Relaxed structures: Fm-3m Ca(111) on P63/mmc V2AlC(0001)

7 cells of Ca(111) on 13 of V2AlC(0001), with [12-3] along [7-5-20]; the film is strained by −0.1% and −0.1% in the plane and +0.1% along its normal. The learned potential PET-MAD placed the film on the substrate, for up to three pairs of terminations. DFT then relaxed up to 6 Å on each side of the interface, with the rest of the substrate held and the rest of the film rigid, and the same atoms of each slab alone.

The strained slab of Fm-3m Ca(111) alone (Ca28), relaxed in r2SCAN+rVV10:
28
Lattice="-2.8797 9.9757 0 -7.1993 -7.4818 0 0 0 23.04" pbc="T T F"
Ca -7.515 -2.466 6.79
Ca -3.606 -2.108 6.791
Ca -5.871 1.096 6.793
Ca -1.961 1.452 6.792
Ca -8.132 4.305 6.794
Ca -4.223 4.658 6.794
Ca -2.579 8.222 6.793
Ca -7.096 -6.97 9.915
Ca -5.453 -3.406 9.915
Ca -7.715 -0.2 9.915
Ca -3.805 0.156 9.915
Ca -6.067 3.363 9.913
Ca -2.16 3.719 9.913
Ca -4.425 6.923 9.914
Ca -7.307 -4.713 13.106
Ca -5.661 -1.15 13.106
Ca -1.753 -0.794 13.106
Ca -7.924 2.056 13.106
Ca -4.016 2.412 13.106
Ca -6.279 5.619 13.106
Ca -2.37 5.975 13.106
Ca -7.515 -2.447 16.25
Ca -3.607 -2.091 16.25
Ca -5.87 1.115 16.25
Ca -1.962 1.472 16.25
Ca -8.133 4.322 16.25
Ca -4.224 4.678 16.25
Ca -2.579 8.241 16.25

The interface (Al26C26Ca28V52), relaxed in r2SCAN+rVV10:
132
Lattice="-2.8797 9.9757 0 -7.1993 -7.4818 0 0 0 38.4" pbc="T T F"
V -7.2 -5.821 7.601
V -5.761 -3.327 7.601
V -7.2 -0.833 7.601
V -4.321 -0.833 7.601
V -1.441 -0.833 7.601
V -8.64 1.661 7.601
V -5.761 1.661 7.601
V -2.881 1.661 7.601
V -7.2 4.155 7.601
V -4.321 4.155 7.601
V -1.441 4.155 7.601
V -5.761 6.649 7.601
V -2.881 6.649 7.601
C -5.759 -4.989 8.665
C -7.199 -2.495 8.665
C -4.319 -2.495 8.665
C -8.639 -0.001 8.665
C -5.759 -0.001 8.665
C -2.879 -0.001 8.665
C 0 -0.001 8.665
C -7.199 2.493 8.665
C -4.319 2.493 8.665
C -1.44 2.493 8.665
C -5.759 4.987 8.665
C -2.879 4.987 8.665
C -4.319 7.481 8.665
V -7.197 -4.157 9.8
V -4.317 -4.157 9.8
V -8.637 -1.663 9.8
V -5.757 -1.663 9.8
V -2.877 -1.663 9.8
V -7.197 0.831 9.8
V -4.317 0.831 9.8
V -1.438 0.831 9.8
V -8.637 3.325 9.8
V -5.757 3.325 9.8
V -2.877 3.325 9.8
V -4.317 5.819 9.8
V -2.877 8.312 9.8
Al -7.199 -5.819 11.952
Al -5.759 -3.325 11.952
Al -7.199 -0.831 11.952
Al -4.32 -0.831 11.952
Al -1.44 -0.831 11.952
Al -8.639 1.663 11.952
Al -5.76 1.663 11.952
Al -2.88 1.663 11.952
Al -7.199 4.156 11.952
Al -4.32 4.156 11.952
Al -1.44 4.157 11.952
Al -5.76 6.65 11.952
Al -2.88 6.651 11.952
V -7.212 -4.154 14.118
V -4.321 -4.147 14.102
V -8.643 -1.685 14.106
V -5.76 -1.679 14.103
V -2.882 -1.664 14.112
V -7.199 0.817 14.065
V -4.307 0.829 14.095
V -1.454 0.843 14.109
V -8.653 3.337 14.073
V -5.745 3.335 14.078
V -2.869 3.329 14.12
V -4.313 5.819 14.11
V -2.895 8.306 14.087
C -5.764 -4.978 15.226
C -4.321 -2.493 15.248
C -8.645 -0.007 15.196
C -5.759 -0.007 15.202
C -2.883 0.009 15.247
C -0.013 0.014 15.205
C -7.197 2.5 15.164
C -4.306 2.502 15.226
C -5.747 4.996 15.226
C -4.32 7.486 15.242
C -7.204 -2.505 15.255
C -1.445 2.504 15.272
C -2.872 4.987 15.262
V -7.205 -0.829 16.317
V -4.326 -0.826 16.349
V -1.44 -0.819 16.349
V -8.64 1.674 16.26
V -5.763 1.669 16.276
V -7.195 4.156 16.293
V -7.198 -5.814 16.356
V -5.756 -3.325 16.378
V -2.884 1.668 16.394
V -4.315 4.162 16.364
V -1.44 4.162 16.43
V -5.757 6.657 16.361
V -2.874 6.661 16.356
Al -7.233 0.877 18.306
Al -5.795 3.246 18.398
Al -8.57 3.286 18.371
Al -2.796 8.403 18.434
Al -4.282 -4.277 18.529
Al -5.844 -1.598 18.533
Al -4.448 0.833 18.492
Al -2.887 -1.612 18.592
Al -8.658 -1.55 18.589
Al -1.365 0.834 18.589
Al -4.31 5.811 18.575
Al -7.139 -4.16 18.654
Al -2.942 3.283 18.684
Ca -6.987 0.411 21.249
Ca -6.415 -6.204 21.273
Ca -4.715 -2.722 21.259
Ca -3.073 0.866 21.289
Ca -5.255 4.105 21.267
Ca -1.434 4.393 21.34
Ca -3.75 7.639 21.26
Ca -6.548 -4.02 24.542
Ca -8.831 -0.812 24.523
Ca -4.914 -0.476 24.524
Ca -0.996 -0.1 24.526
Ca -7.164 2.738 24.488
Ca -5.524 6.303 24.531
Ca -3.264 3.089 24.552
Ca -6.738 -1.782 27.725
Ca -2.83 -1.426 27.725
Ca -9.001 1.424 27.725
Ca -5.093 1.78 27.725
Ca -1.185 2.137 27.725
Ca -7.356 4.987 27.725
Ca -3.447 5.343 27.725
Ca -6.33 -6.286 30.869
Ca -4.684 -2.723 30.869
Ca -6.947 0.484 30.869
Ca -3.039 0.84 30.869
Ca -5.301 4.046 30.869
Ca -1.393 4.402 30.869
Ca -3.656 7.609 30.869
